Relaxed structures from a DFT study of these cases:
- the reaction Sn* + F* + Hacac(g) → Sn(acac)* + HF(g) at a top Sn atom (originally bonded to 6 F) on SnF4(001)
- the reaction Sn(acac)* + 3 F* → Sn vacancy + SnF3(acac)(g) at a top Sn atom (originally bonded to 6 F) on SnF4(001)
- the reaction Sn* + 4 F* → Sn vacancy + SnF4(g) at a top Sn atom (originally bonded to 6 F) on SnF4(001)
- the reaction Sn* + 4 F* + Hacac(g) → Sn vacancy + SnF3(acac)(g) + HF(g) at a top Sn atom (originally bonded to 6 F) on SnF4(001)
- the etch reaction SnF4(s) + Hacac(g) → SnF3(acac)(g) + HF(g) of bulk SnF4 (I4/mmm)
- the reaction Sn* + F* + Sn(acac)2(g) → Sn(acac)* + SnF(acac)(g) at a top Sn atom (originally bonded to 6 F) on SnF4(001)
- the reaction Sn* + 4 F* + Sn(acac)2(g) → Sn vacancy + SnF3(acac)(g) + SnF(acac)(g) at a top Sn atom (originally bonded to 6 F) on SnF4(001)
- a top Sn atom (originally bonded to 6 F) carrying 1 acac (the surface has 1 F fewer) on SnF4(001)

They can include metastable forms and reference structures, such as a clean host or a free molecule. Learned potentials proposed many of the starting structures, and made any amorphous part.

A slab (C5F119H7O2Sn30), relaxed in r2SCAN+rVV10 with the first 40 atoms held:
163
Lattice="12.8433 0 0 0.0001 12.8432 0 0 0 30" pbc="T T F"
F 6.421 -0.001 6
F 2.568 1.284 6
F 11.558 2.568 6
F 7.705 3.852 6
F 3.853 5.136 6
F 0 6.421 6
F 8.99 7.705 6
F 5.137 8.99 6
F 1.284 10.274 6
F 10.274 11.558 6
Sn 6.421 -0.001 7.871
F 4.495 0.642 7.851
F 10.916 0.641 7.852
Sn 2.568 1.284 7.872
F 0.641 1.926 7.852
F 7.064 1.926 7.851
Sn 11.558 2.568 7.872
F 3.21 3.21 7.852
F 9.632 3.211 7.852
Sn 7.705 3.852 7.872
F 5.779 4.495 7.852
F 12.201 4.494 7.852
Sn 3.852 5.137 7.872
F 1.926 5.779 7.852
F 8.348 5.779 7.852
Sn -0.001 6.421 7.871
F 4.495 7.063 7.851
F 10.916 7.063 7.852
Sn 8.99 7.705 7.872
F 0.642 8.347 7.852
F 7.063 8.348 7.852
Sn 5.137 8.989 7.872
F 3.21 9.632 7.852
F 9.633 9.632 7.852
Sn 1.284 10.274 7.872
F 5.779 10.916 7.852
F 12.201 10.916 7.852
Sn 10.274 11.558 7.872
F 1.927 12.2 7.852
F 8.348 12.2 7.852
F 0.006 0 9.796
F 2.574 1.283 9.762
F 8.966 1.278 9.804
F 11.556 2.57 9.761
F 7.706 3.849 9.761
F 1.292 3.85 9.818
F 3.854 5.13 9.761
F 10.278 5.146 9.805
F 0 6.419 9.761
F 6.42 6.413 9.817
F 2.563 7.69 9.807
F 8.987 7.71 9.761
F 5.138 8.994 9.762
F 11.561 8.99 9.81
F 1.288 10.274 9.761
F 7.695 10.289 9.817
F 3.871 11.57 9.807
F 10.266 11.56 9.762
F 6.421 12.842 9.762
F 5.148 2.548 9.865
Sn 0 -0.001 11.687
F 10.924 0.64 11.655
Sn 8.998 1.285 11.692
F 0.646 1.926 11.7
F 3.217 3.208 11.723
F 9.632 3.22 11.681
Sn 1.289 3.849 11.708
F 5.786 4.487 11.721
F 12.207 4.498 11.702
Sn 10.278 5.14 11.694
F 1.927 5.776 11.71
F 8.351 5.784 11.702
Sn 6.42 6.416 11.708
F 4.49 7.047 11.698
F 10.918 7.066 11.698
Sn 2.567 7.7 11.698
F 0.639 8.344 11.705
F 7.055 8.346 11.695
Sn 11.559 8.992 11.7
F 3.201 9.622 11.666
F 9.631 9.631 11.691
Sn 7.704 10.273 11.706
F 5.784 10.941 11.748
F 12.209 10.914 11.688
Sn 3.847 11.551 11.695
F 1.924 12.211 11.683
F 8.319 12.213 11.747
F 4.501 0.632 11.761
F 7.068 1.913 11.763
Sn 5.142 2.558 11.756
F 12.829 0.014 13.577
F 9.112 1.316 13.57
F 5.123 2.613 13.649
F 11.601 2.595 13.648
F 1.298 3.867 13.599
F 10.286 5.148 13.585
F 6.42 6.419 13.599
F 2.555 7.711 13.589
F 5.099 8.937 13.617
F 11.546 8.976 13.591
F 7.72 10.233 13.591
F 3.753 11.479 13.572
F 10.321 11.536 13.607
F 2.562 1.307 13.664
F 7.714 3.884 13.652
F 3.866 5.158 13.656
F 12.841 6.421 13.662
F 8.985 7.689 13.651
F 1.215 10.289 13.658
F 6.312 0.183 13.912
F 5.757 10.941 15.417
F 8.322 12.241 15.386
F 7.502 1.854 15.541
Sn 11.58 2.574 15.535
Sn 7.74 3.837 15.54
Sn 3.875 5.153 15.541
Sn -0.001 6.43 15.548
Sn 8.967 7.716 15.538
Sn 5.118 9.054 15.503
Sn 1.228 10.301 15.545
Sn 10.201 11.589 15.493
F 4.28 0.222 15.553
F 10.927 0.651 15.551
Sn 2.582 1.271 15.553
F 0.673 1.973 15.598
F 3.255 3.204 15.595
F 9.721 3.375 15.589
F 5.796 4.469 15.599
F 12.255 4.493 15.605
F 1.942 5.791 15.588
F 8.316 5.792 15.607
F 4.499 7.093 15.611
F 10.898 7.051 15.593
F 0.621 8.36 15.575
F 7.036 8.351 15.569
F 9.613 9.639 15.566
F 3.168 9.661 15.564
F 12.121 10.895 15.629
F 1.725 12.262 15.609
Sn 6.367 0.089 15.815
O 5.647 1.514 17.151
F 2.593 1.318 17.439
F 11.555 2.531 17.413
F 7.704 3.843 17.428
F 3.873 5.146 17.422
F 0.008 6.444 17.424
F 8.963 7.745 17.417
F 5.131 9.101 17.387
F 1.268 10.273 17.422
F 10.122 11.631 17.378
O 6.906 11.889 17.458
C 5.729 1.54 18.439
H 5.602 3.632 18.677
C 6.861 12.208 18.715
H 4.068 2.786 18.793
C 5.123 2.735 19.073
C 6.322 0.54 19.212
H 8.489 11.008 19.3
H 6.923 10.225 19.423
C 7.449 11.167 19.595
H 5.218 2.712 20.155
H 6.339 0.683 20.281
H 7.394 11.441 20.645

A slab (C5F119H7O2Sn30), relaxed in r2SCAN+rVV10 with the first 40 atoms held:
163
Lattice="12.8433 0 0 0.0001 12.8432 0 0 0 30" pbc="T T F"
F 6.421 -0.001 6
F 2.568 1.284 6
F 11.558 2.568 6
F 7.705 3.852 6
F 3.853 5.136 6
F 0 6.421 6
F 8.99 7.705 6
F 5.137 8.99 6
F 1.284 10.274 6
F 10.274 11.558 6
Sn 6.421 -0.001 7.871
F 4.495 0.642 7.851
F 10.916 0.641 7.852
Sn 2.568 1.284 7.872
F 0.641 1.926 7.852
F 7.064 1.926 7.851
Sn 11.558 2.568 7.872
F 3.21 3.21 7.852
F 9.632 3.211 7.852
Sn 7.705 3.852 7.872
F 5.779 4.495 7.852
F 12.201 4.494 7.852
Sn 3.852 5.137 7.872
F 1.926 5.779 7.852
F 8.348 5.779 7.852
Sn -0.001 6.421 7.871
F 4.495 7.063 7.851
F 10.916 7.063 7.852
Sn 8.99 7.705 7.872
F 0.642 8.347 7.852
F 7.063 8.348 7.852
Sn 5.137 8.989 7.872
F 3.21 9.632 7.852
F 9.633 9.632 7.852
Sn 1.284 10.274 7.872
F 5.779 10.916 7.852
F 12.201 10.916 7.852
Sn 10.274 11.558 7.872
F 1.927 12.2 7.852
F 8.348 12.2 7.852
F 6.42 0 9.762
F 12.834 0 9.817
F 2.573 1.283 9.762
F 5.149 2.549 9.807
F 11.551 2.566 9.761
F 7.706 3.846 9.761
F 1.269 3.858 9.804
F 3.853 5.132 9.761
F 10.272 5.13 9.818
F 6.422 6.415 9.798
F 12.841 6.421 9.761
F 2.569 7.703 9.81
F 8.992 7.708 9.761
F 5.138 8.998 9.762
F 11.567 8.986 9.808
F 1.288 10.277 9.761
F 7.701 10.298 9.806
F 3.868 11.569 9.817
F 10.271 11.558 9.761
F 8.97 1.272 9.866
Sn 12.838 0 11.708
F 4.521 0.637 11.748
F 10.908 0.633 11.72
F 0.625 1.931 11.693
Sn 5.131 2.574 11.694
F 3.202 3.222 11.663
F 9.629 3.204 11.722
Sn 1.28 3.853 11.694
F 5.791 4.497 11.682
F 12.199 4.496 11.707
Sn 10.271 5.132 11.708
F 1.924 5.781 11.703
F 8.349 5.776 11.702
Sn 6.422 6.421 11.689
F 4.493 7.055 11.688
F 10.919 7.058 11.704
Sn 2.571 7.705 11.701
F 0.645 8.347 11.698
F 7.063 8.34 11.657
Sn 11.563 8.986 11.698
F 3.21 9.633 11.691
F 9.642 9.632 11.684
Sn 7.708 10.266 11.694
F 5.791 10.944 11.748
F 12.204 10.914 11.704
Sn 3.853 11.56 11.705
F 1.924 12.206 11.694
Sn 8.98 1.278 11.757
F 7.054 1.919 11.761
F 8.338 12.195 11.764
F 12.842 0.003 13.599
F 2.512 1.321 13.605
F 9.036 1.3 13.65
F 11.581 2.554 13.642
F 5.06 2.67 13.572
F 1.29 3.866 13.586
F 10.291 5.123 13.599
F 6.437 6.433 13.58
F 2.555 7.718 13.592
F 5.119 8.937 13.611
F 11.569 8.978 13.588
F 7.738 10.15 13.572
F 3.81 11.541 13.591
F 7.733 3.863 13.67
F 3.872 5.207 13.658
F 0.004 6.43 13.658
F 9.015 7.665 13.658
F 1.258 10.28 13.655
F 10.31 11.55 13.666
F 6.602 0.099 13.904
F 4.521 0.673 15.387
F 5.819 10.935 15.385
Sn 2.634 1.302 15.492
F 6.661 2.13 15.545
Sn 11.582 2.55 15.527
Sn 3.882 5.189 15.545
Sn 0.012 6.424 15.544
Sn 8.998 7.685 15.544
Sn 5.165 9.058 15.497
Sn 1.293 10.298 15.541
F 8.273 11.766 15.535
F 10.893 0.633 15.599
F 0.675 1.921 15.597
F 9.635 3.168 15.592
F 3.235 3.253 15.555
Sn 7.699 3.837 15.56
F 12.219 4.482 15.57
F 5.841 4.685 15.617
F 8.395 5.748 15.609
F 1.942 5.803 15.571
F 10.917 7.01 15.602
F 4.478 7.137 15.633
F 7.074 8.337 15.565
F 0.628 8.368 15.599
F 9.796 9.548 15.606
F 3.215 9.646 15.559
F 12.212 10.952 15.625
Sn 10.257 11.531 15.555
F 1.932 12.227 15.565
Sn 6.502 0.048 15.806
O 7.925 0.753 17.16
F 2.685 1.29 17.376
F 11.593 2.565 17.409
F 7.749 3.803 17.444
F 3.849 5.144 17.422
F 0.023 6.406 17.421
F 8.963 7.704 17.422
F 5.198 9.142 17.381
F 1.334 10.304 17.42
F 10.25 11.587 17.441
O 5.43 12.372 17.438
C 7.932 0.671 18.444
H 9.87 1.567 18.406
C 5.729 12.43 18.701
C 9.122 1.247 19.123
C 6.906 0.105 19.207
H 4.492 10.834 19.303
H 3.728 12.414 19.358
C 4.658 11.881 19.57
H 8.809 2.106 19.722
H 9.552 0.508 19.8
H 7.038 0.095 20.279
H 4.906 11.964 20.625

A slab (C5F119H7O2Sn30), relaxed in r2SCAN+rVV10 with the first 40 atoms held:
163
Lattice="12.8433 0 0 0.0001 12.8432 0 0 0 30" pbc="T T F"
F 6.421 -0.001 6
F 2.568 1.284 6
F 11.558 2.568 6
F 7.705 3.852 6
F 3.853 5.136 6
F 0 6.421 6
F 8.99 7.705 6
F 5.137 8.99 6
F 1.284 10.274 6
F 10.274 11.558 6
Sn 6.421 -0.001 7.871
F 4.495 0.642 7.851
F 10.916 0.641 7.852
Sn 2.568 1.284 7.872
F 0.641 1.926 7.852
F 7.064 1.926 7.851
Sn 11.558 2.568 7.872
F 3.21 3.21 7.852
F 9.632 3.211 7.852
Sn 7.705 3.852 7.872
F 5.779 4.495 7.852
F 12.201 4.494 7.852
Sn 3.852 5.137 7.872
F 1.926 5.779 7.852
F 8.348 5.779 7.852
Sn -0.001 6.421 7.871
F 4.495 7.063 7.851
F 10.916 7.063 7.852
Sn 8.99 7.705 7.872
F 0.642 8.347 7.852
F 7.063 8.348 7.852
Sn 5.137 8.989 7.872
F 3.21 9.632 7.852
F 9.633 9.632 7.852
Sn 1.284 10.274 7.872
F 5.779 10.916 7.852
F 12.201 10.916 7.852
Sn 10.274 11.558 7.872
F 1.927 12.2 7.852
F 8.348 12.2 7.852
F 0 0.003 9.815
F 6.421 0 9.759
F 2.577 1.283 9.762
F 8.984 1.28 9.808
F 5.14 2.567 9.814
F 11.557 2.567 9.761
F 7.704 3.843 9.762
F 1.283 3.851 9.824
F 3.856 5.138 9.761
F 10.272 5.138 9.823
F 0 6.421 9.761
F 6.421 6.42 9.825
F 2.571 7.704 9.822
F 8.986 7.705 9.761
F 5.139 8.999 9.762
F 11.559 8.986 9.812
F 1.285 10.275 9.761
F 7.7 10.279 9.806
F 3.856 11.562 9.811
F 10.265 11.559 9.762
Sn -0.001 0 11.706
F 4.544 0.627 11.728
F 10.914 0.638 11.693
Sn 8.993 1.286 11.697
F 0.652 1.923 11.713
F 7.05 1.881 11.729
Sn 5.133 2.574 11.703
F 3.213 3.221 11.702
F 9.632 3.209 11.7
Sn 1.283 3.853 11.715
F 5.794 4.493 11.708
F 12.2 4.493 11.707
Sn 10.275 5.136 11.713
F 1.931 5.78 11.708
F 8.343 5.761 11.714
Sn 6.421 6.421 11.716
F 4.501 7.082 11.717
F 10.913 7.062 11.709
Sn 2.568 7.706 11.712
F 0.64 8.346 11.707
F 7.051 8.35 11.699
Sn 11.559 8.989 11.703
F 3.212 9.632 11.701
F 9.626 9.618 11.689
Sn 7.705 10.268 11.694
F 12.196 10.916 11.694
F 5.793 10.964 11.729
Sn 3.846 11.559 11.7
F 1.926 12.211 11.698
F 8.296 12.215 11.727
F 8.99 1.268 13.583
F 5.153 2.575 13.586
F 1.293 3.869 13.602
F 10.279 5.123 13.601
F 6.431 6.425 13.604
F 2.564 7.724 13.599
F 11.537 8.983 13.591
F 1.242 10.293 13.65
F 7.7 10.268 13.582
F 10.229 11.534 13.592
F 3.847 11.566 13.584
F 12.83 12.836 13.593
F 2.64 1.3 13.661
F 11.582 2.554 13.652
F 7.732 3.751 13.693
F 3.886 5.191 13.664
F 0 6.412 13.663
F 8.949 7.658 13.654
F 5.16 9.088 13.688
F 8.203 12.226 15.384
F 4.679 0.601 15.506
F 10.905 0.599 15.546
Sn 2.791 1.266 15.548
F 0.752 1.903 15.545
Sn 11.661 2.5 15.539
Sn 8.941 7.622 15.542
Sn 1.225 10.326 15.539
Sn 10.139 11.546 15.477
F 6.948 1.767 15.58
F 9.682 3.125 15.623
F 3.291 3.262 15.585
Sn 7.712 3.67 15.58
F 5.826 4.481 15.577
F 12.222 4.468 15.597
Sn 3.92 5.213 15.553
F 8.344 5.674 15.592
F 1.955 5.806 15.59
Sn 0.008 6.416 15.551
F 10.899 7.037 15.573
F 4.532 7.169 15.574
F 0.618 8.365 15.57
F 7.045 8.382 15.621
Sn 5.149 9.163 15.575
F 9.582 9.581 15.556
F 3.172 9.683 15.579
F 12.108 10.925 15.555
F 5.745 11.127 15.577
F 1.956 12.221 15.568
Sn 6.607 12.777 16.636
F 2.634 1.311 17.414
F 11.644 2.472 17.419
F 3.929 5.236 17.428
F 12.833 6.426 17.425
F 8.964 7.643 17.423
F 1.193 10.317 17.413
F 10.125 11.552 17.358
F 7.686 3.777 17.455
F 5.072 9.105 17.451
O 8.092 0.9 17.67
O 7.179 11.099 17.669
F 5.313 0.38 17.955
C 8.381 0.627 18.904
C 7.573 11.136 18.904
H 10.065 1.885 19.061
H 8.144 9.115 19.077
H 6.485 9.44 19.533
C 8.073 12.27 19.538
C 9.134 1.699 19.602
H 8.558 2.626 19.555
C 7.503 9.828 19.603
H 9.354 1.439 20.634
H 7.814 9.902 20.641
H 8.362 12.17 20.574

A molecule (C5F3H7O2Sn), relaxed in r2SCAN+rVV10:
18
C5F3H7O2Sn
Sn 2.15 0.282 -1.089
F 2.248 2.175 -1.262
F 2.343 -0.828 -2.621
F 3.914 0.006 -0.424
O 0.14 0.427 -1.621
C -0.893 0.306 -0.881
C -2.185 0.623 -1.558
C -0.875 -0.099 0.459
C 0.265 -0.449 1.168
C 0.176 -0.909 2.583
O 1.474 -0.422 0.707
H -2.155 1.658 -1.905
H -3.043 0.48 -0.906
H -2.285 -0.004 -2.445
H -1.822 -0.166 0.974
H 0.767 -0.241 3.213
H 0.629 -1.899 2.666
H -0.849 -0.942 2.943

A molecule (C5F3H7O2Sn), relaxed in r2SCAN+rVV10:
18
C5F3H7O2Sn
Sn 0.342 -0.724 -2.292
F -0.16 -2.344 -3.162
F -0.519 0.437 -3.528
F 2.226 -0.981 -2.376
O 0.717 0.984 -1.159
C 0.515 1.182 0.086
C 1.013 2.492 0.599
C -0.127 0.281 0.945
C -0.653 -0.945 0.563
C -1.353 -1.818 1.548
O -0.606 -1.443 -0.63
H 2.086 2.561 0.41
H 0.816 2.625 1.66
H 0.541 3.296 0.031
H -0.237 0.569 1.98
H -1.384 -1.378 2.541
H -0.849 -2.786 1.587
H -2.369 -2.008 1.196
